Relaxed structures from a DFT study of Sr in place of Al at the 180° domain wall on (10-10) in wurtzite AlN

They can include metastable forms and reference structures, such as a clean host or a free molecule. Learned potentials proposed many of the starting structures, and made any amorphous part.

The defect with the wall at one place (Al107N108Sr, charge -1), relaxed in r2SCAN+rVV10:
216
Lattice="9.9454 0 0 0 9.3111 0 -0.0006 1.5534 24.2525" pbc="T T T"
N 2.725 2.24 0.938
Al 4.643 2.241 0.947
N 7.696 2.241 0.934
Al 9.615 2.24 0.939
N 2.725 5.348 0.938
Al 4.643 5.347 0.947
N 7.696 5.347 0.934
Al 9.615 5.348 0.939
N 2.725 8.449 0.94
Al 4.644 8.449 0.949
N 7.696 8.449 0.937
Al 9.615 8.449 0.944
N 0.254 0.691 1.8
Al 2.14 0.69 1.8
N 5.226 0.69 1.809
Al 7.113 0.69 1.799
N 0.255 3.794 1.788
Al 2.141 3.794 1.794
N 5.226 3.794 1.804
Al 7.111 3.794 1.793
N 0.254 6.897 1.801
Al 2.14 6.898 1.8
N 5.226 6.898 1.81
Al 7.113 6.898 1.8
N 2.73 0.69 3.591
Al 4.623 0.69 3.605
N 7.702 0.691 3.591
Al 9.597 0.692 3.595
N 2.732 3.794 3.583
Al 4.623 3.794 3.598
N 7.7 3.794 3.583
Al 9.594 3.794 3.575
N 2.73 6.898 3.592
Al 4.623 6.898 3.605
N 7.702 6.897 3.591
Al 9.597 6.896 3.595
Al 2.14 2.246 4.482
N 5.215 2.245 4.481
Al 7.11 2.245 4.483
N 0.242 2.254 4.454
N 0.242 5.334 4.454
Al 2.14 5.342 4.482
N 5.215 5.343 4.481
Al 7.11 5.343 4.483
N 0.244 8.45 4.464
Al 2.14 8.45 4.489
N 5.215 8.45 4.486
Al 7.114 8.45 4.488
Al 9.591 2.266 6.244
Al 9.591 5.323 6.244
N 2.731 2.249 6.262
Al 4.624 2.246 6.279
N 7.694 2.251 6.267
N 2.731 5.34 6.262
Al 4.624 5.342 6.279
N 7.694 5.337 6.267
N 2.725 8.45 6.277
Al 4.623 8.45 6.287
N 7.704 8.45 6.27
Al 9.605 8.45 6.263
N 0.236 0.73 7.081
N 0.236 6.859 7.081
Al 2.127 0.699 7.165
N 5.221 0.697 7.157
Al 7.116 0.693 7.167
N 0.239 3.794 7.161
Al 2.14 3.794 7.172
N 5.211 3.794 7.176
Al 7.107 3.794 7.18
Al 2.127 6.889 7.166
N 5.221 6.892 7.157
Al 7.116 6.896 7.167
N 2.746 0.735 8.936
Al 9.615 0.698 8.879
N 2.746 6.854 8.936
Al 9.615 6.891 8.879
Al 4.613 0.716 8.951
N 7.697 0.681 8.958
N 2.72 3.794 8.958
Al 4.622 3.794 8.979
N 7.702 3.794 8.965
Al 9.6 3.794 8.97
Al 4.613 6.873 8.951
N 7.697 6.907 8.958
N 0.386 8.45 9.464
Al 2.188 8.45 9.793
N 5.118 8.45 9.81
Al 7.002 8.45 9.828
N 0.224 2.231 9.859
Al 2.127 2.244 9.864
N 5.226 2.245 9.869
Al 7.12 2.236 9.862
Al 2.127 5.345 9.864
N 5.226 5.344 9.869
N 0.224 5.358 9.859
Al 7.12 5.353 9.862
N 2.749 2.281 11.637
N 2.749 5.309 11.637
N 7.693 2.223 11.661
Al 4.607 2.273 11.669
Al 9.598 2.27 11.694
Al 4.607 5.316 11.669
Al 9.598 5.319 11.694
N 7.693 5.366 11.661
Sr 9.582 8.45 11.655
N 2.692 8.45 11.653
Al 4.644 8.45 11.671
N 7.243 8.45 11.65
N 0.198 3.795 12.544
Al 2.111 3.795 12.526
Al 7.144 3.795 12.533
Al 6.986 6.876 12.536
Al 6.986 10.024 12.536
N 5.231 3.795 12.551
Al 2.219 6.849 12.58
N 5.077 6.856 12.594
N 5.077 10.044 12.594
Al 2.219 10.051 12.58
N 0.386 0.988 12.716
N 0.386 6.601 12.716
Al 0.319 3.795 14.421
N 2.246 3.795 14.419
Al 5.331 3.795 14.427
N 7.251 3.795 14.419
N 7.194 6.892 14.414
N 7.194 10.008 14.414
Al 0.415 6.849 14.49
N 2.343 6.903 14.489
Al 5.262 6.888 14.457
N 2.343 9.998 14.489
Al 5.262 10.013 14.457
Al 0.415 10.052 14.491
Al 7.82 2.235 15.281
Al 2.854 2.264 15.307
N 4.738 2.269 15.329
Al 2.854 5.326 15.307
N 4.738 5.32 15.329
Al 7.82 5.354 15.282
Al 2.876 8.45 15.334
N 4.752 8.45 15.339
Al 7.815 8.45 15.252
N 9.719 8.45 15.291
N 9.702 2.262 15.36
N 9.702 5.328 15.36
Al 5.338 2.249 17.104
N 7.228 2.244 17.095
Al 0.361 2.256 17.12
N 2.258 2.252 17.114
Al 0.361 5.334 17.12
N 2.258 5.338 17.114
Al 5.338 5.341 17.105
N 7.228 5.346 17.095
Al 0.355 8.45 17.091
N 2.251 8.45 17.123
Al 5.352 8.45 17.106
N 7.245 8.45 17.083
Al 2.848 3.795 17.999
N 4.744 3.795 18.006
Al 7.818 3.795 17.98
N 9.712 3.795 18.021
Al 2.845 6.896 17.988
N 4.745 6.898 17.994
Al 7.822 6.898 17.973
N 9.717 6.899 17.996
Al 2.845 10.005 17.987
N 4.745 10.003 17.993
Al 7.822 10.003 17.973
N 9.717 10.002 17.995
Al 0.358 3.795 19.793
N 2.256 3.795 19.794
Al 5.332 3.795 19.785
N 7.227 3.795 19.78
Al 0.358 6.9 19.778
N 2.256 6.897 19.786
Al 5.331 6.898 19.777
N 7.229 6.899 19.774
Al 0.358 10.001 19.778
N 2.256 10.004 19.785
Al 5.331 10.003 19.777
N 7.229 10.002 19.774
Al 2.848 2.242 20.667
N 4.741 2.242 20.675
Al 7.82 2.242 20.658
N 9.713 2.239 20.676
Al 2.848 5.348 20.667
N 4.741 5.348 20.675
Al 7.82 5.348 20.658
N 9.713 5.35 20.676
Al 2.847 8.451 20.662
N 4.742 8.451 20.671
Al 7.82 8.451 20.656
N 9.714 8.451 20.671
Al 0.357 2.241 22.465
N 2.244 2.242 22.459
Al 5.33 2.242 22.466
N 7.216 2.242 22.452
Al 0.357 5.349 22.465
N 2.244 5.348 22.46
Al 5.33 5.348 22.466
N 7.216 5.348 22.452
Al 0.357 8.452 22.462
N 2.244 8.451 22.455
Al 5.33 8.451 22.463
N 7.216 8.452 22.45
Al 2.828 3.795 23.318
N 4.747 3.795 23.324
Al 7.798 3.795 23.312
N 9.717 3.794 23.319
Al 2.828 6.901 23.317
N 4.747 6.9 23.324
Al 7.799 6.9 23.313
N 9.717 6.901 23.32
Al 2.828 10.002 23.319
N 4.747 10.002 23.326
Al 7.799 10.002 23.315
N 9.717 10.001 23.323

The defect with the wall at one place (Al107N108Sr, charge -1), relaxed in r2SCAN+rVV10:
216
Lattice="9.9454 0 0 0 9.3111 0 -0.0006 1.5534 24.2525" pbc="T T T"
N 2.726 2.24 0.936
Al 4.644 2.241 0.944
N 7.696 2.241 0.936
Al 9.616 2.24 0.94
N 2.726 5.348 0.936
Al 4.644 5.347 0.945
N 7.696 5.347 0.936
Al 9.615 5.348 0.94
N 2.726 8.449 0.939
Al 4.644 8.449 0.947
N 7.696 8.449 0.939
Al 9.616 8.449 0.946
N 0.256 0.691 1.801
Al 2.142 0.69 1.8
N 5.228 0.69 1.808
Al 7.114 0.69 1.801
N 0.257 3.794 1.788
Al 2.143 3.794 1.793
N 5.227 3.794 1.802
Al 7.112 3.794 1.794
N 0.256 6.897 1.802
Al 2.142 6.898 1.8
N 5.228 6.898 1.809
Al 7.114 6.897 1.801
N 2.734 0.69 3.591
Al 4.627 0.69 3.604
N 7.706 0.691 3.592
Al 9.601 0.692 3.596
N 2.736 3.794 3.582
Al 4.627 3.794 3.597
N 7.704 3.794 3.584
Al 9.598 3.794 3.575
N 2.734 6.898 3.592
Al 4.627 6.898 3.605
N 7.706 6.897 3.593
Al 9.601 6.896 3.597
Al 2.146 2.246 4.482
N 5.22 2.245 4.48
Al 7.115 2.245 4.486
N 0.247 2.255 4.456
N 0.247 5.333 4.456
Al 2.146 5.342 4.483
N 5.22 5.343 4.48
Al 7.115 5.343 4.486
N 0.25 8.45 4.465
Al 2.146 8.45 4.489
N 5.22 8.45 4.486
Al 7.119 8.45 4.491
Al 9.598 2.267 6.245
Al 9.598 5.321 6.246
N 2.739 2.249 6.262
Al 4.632 2.246 6.279
N 7.702 2.252 6.27
N 2.739 5.339 6.263
Al 4.632 5.342 6.279
N 7.702 5.337 6.27
N 2.733 8.45 6.277
Al 4.631 8.45 6.287
N 7.712 8.45 6.273
Al 9.613 8.45 6.265
N 0.244 0.732 7.081
N 0.244 6.857 7.081
Al 2.136 0.7 7.167
N 5.231 0.697 7.157
Al 7.126 0.693 7.172
N 0.247 3.794 7.167
Al 2.148 3.794 7.175
N 5.22 3.794 7.177
Al 7.116 3.794 7.185
Al 2.136 6.889 7.167
N 5.231 6.891 7.157
Al 7.126 6.896 7.172
N 2.757 0.737 8.935
Al 4.623 0.718 8.949
Al 9.627 0.699 8.878
N 2.757 6.852 8.935
Al 4.624 6.871 8.949
Al 9.627 6.89 8.878
N 7.709 0.68 8.964
N 2.731 3.794 8.961
Al 4.633 3.794 8.978
N 7.713 3.794 8.97
Al 9.609 3.794 8.977
N 7.709 6.909 8.964
N 0.406 8.45 9.454
Al 2.208 8.45 9.795
N 5.125 8.45 9.804
Al 7.008 8.45 9.838
N 0.236 2.229 9.869
Al 2.141 2.244 9.87
N 5.237 2.246 9.869
Al 7.134 2.235 9.875
Al 2.141 5.345 9.87
N 5.237 5.343 9.869
N 0.236 5.36 9.869
Al 7.134 5.353 9.875
N 2.75 2.275 11.644
N 2.75 5.314 11.644
Sr 9.586 8.45 11.625
N 7.702 2.227 11.673
Al 4.619 2.268 11.662
Al 9.619 2.27 11.705
Al 4.619 5.321 11.662
Al 9.619 5.319 11.705
N 7.702 5.362 11.673
Al 4.684 8.45 11.667
N 2.7 8.45 11.657
N 7.236 8.45 11.662
N 0.231 3.795 12.581
Al 2.117 3.795 12.558
N 5.232 3.795 12.575
Al 7.124 3.795 12.561
Al 2.196 6.854 12.595
N 5.119 6.85 12.603
Al 7.001 6.876 12.576
Al 2.196 10.047 12.595
N 5.119 10.05 12.603
Al 7.001 10.024 12.576
N 0.388 0.974 12.764
N 0.388 6.615 12.764
N 2.725 3.795 14.365
Al 4.621 3.795 14.368
N 7.712 3.795 14.361
Al 9.604 3.795 14.384
Al 9.613 6.845 14.417
N 2.752 6.897 14.421
Al 4.613 6.89 14.405
N 7.707 6.893 14.351
N 2.752 10.004 14.421
Al 4.613 10.01 14.405
N 7.707 10.008 14.351
Al 9.613 10.055 14.417
Al 2.127 2.247 15.243
Al 7.133 2.247 15.23
Al 2.127 5.343 15.243
Al 7.133 5.342 15.23
Al 2.138 8.45 15.238
N 5.229 8.45 15.24
Al 7.146 8.45 15.218
N 0.21 2.277 15.326
N 5.215 2.254 15.251
N 0.21 5.312 15.326
N 5.215 5.335 15.251
N 0.213 8.45 15.256
N 2.261 2.247 17.135
Al 5.312 2.246 17.117
N 7.231 2.244 17.119
N 2.26 5.342 17.135
Al 5.312 5.343 17.117
N 7.231 5.346 17.119
Al 0.33 8.45 17.125
N 2.247 8.45 17.127
Al 5.322 8.45 17.109
N 7.241 8.45 17.112
Al 0.341 2.256 17.163
Al 0.341 5.334 17.164
Al 2.846 3.795 17.983
N 4.732 3.795 17.997
Al 7.813 3.795 17.978
N 9.695 3.795 18.038
Al 2.841 6.9 17.971
N 4.731 6.901 17.985
Al 7.815 6.898 17.971
N 9.699 6.9 18.007
Al 2.841 10.001 17.971
N 4.731 10 17.985
Al 7.815 10.003 17.971
N 9.699 10.001 18.007
Al 0.356 3.795 19.805
N 2.252 3.795 19.788
Al 5.327 3.795 19.782
N 7.219 3.795 19.782
Al 0.355 6.901 19.787
N 2.251 6.899 19.78
Al 5.326 6.899 19.774
N 7.221 6.899 19.775
Al 0.355 10 19.787
N 2.251 10.002 19.779
Al 5.326 10.002 19.774
N 7.221 10.002 19.775
Al 2.842 2.241 20.66
N 4.736 2.241 20.668
Al 7.813 2.242 20.658
N 9.708 2.239 20.68
Al 2.842 5.349 20.66
N 4.736 5.349 20.668
Al 7.813 5.348 20.658
N 9.708 5.351 20.68
Al 2.841 8.451 20.657
N 4.736 8.451 20.666
Al 7.813 8.451 20.656
N 9.708 8.451 20.675
Al 0.355 2.241 22.468
N 2.242 2.242 22.456
Al 5.327 2.242 22.462
N 7.213 2.242 22.453
Al 0.355 5.349 22.468
N 2.242 5.348 22.456
Al 5.327 5.348 22.462
N 7.213 5.348 22.453
Al 0.355 8.451 22.465
N 2.242 8.451 22.454
Al 5.327 8.451 22.46
N 7.213 8.452 22.452
Al 2.826 3.795 23.315
N 4.745 3.795 23.32
Al 7.796 3.795 23.313
N 9.715 3.794 23.32
Al 2.826 6.9 23.315
N 4.745 6.9 23.321
Al 7.796 6.9 23.314
N 9.715 6.901 23.321
Al 2.826 10.002 23.317
N 4.745 10.002 23.323
Al 7.797 10.002 23.316
N 9.716 10.001 23.325
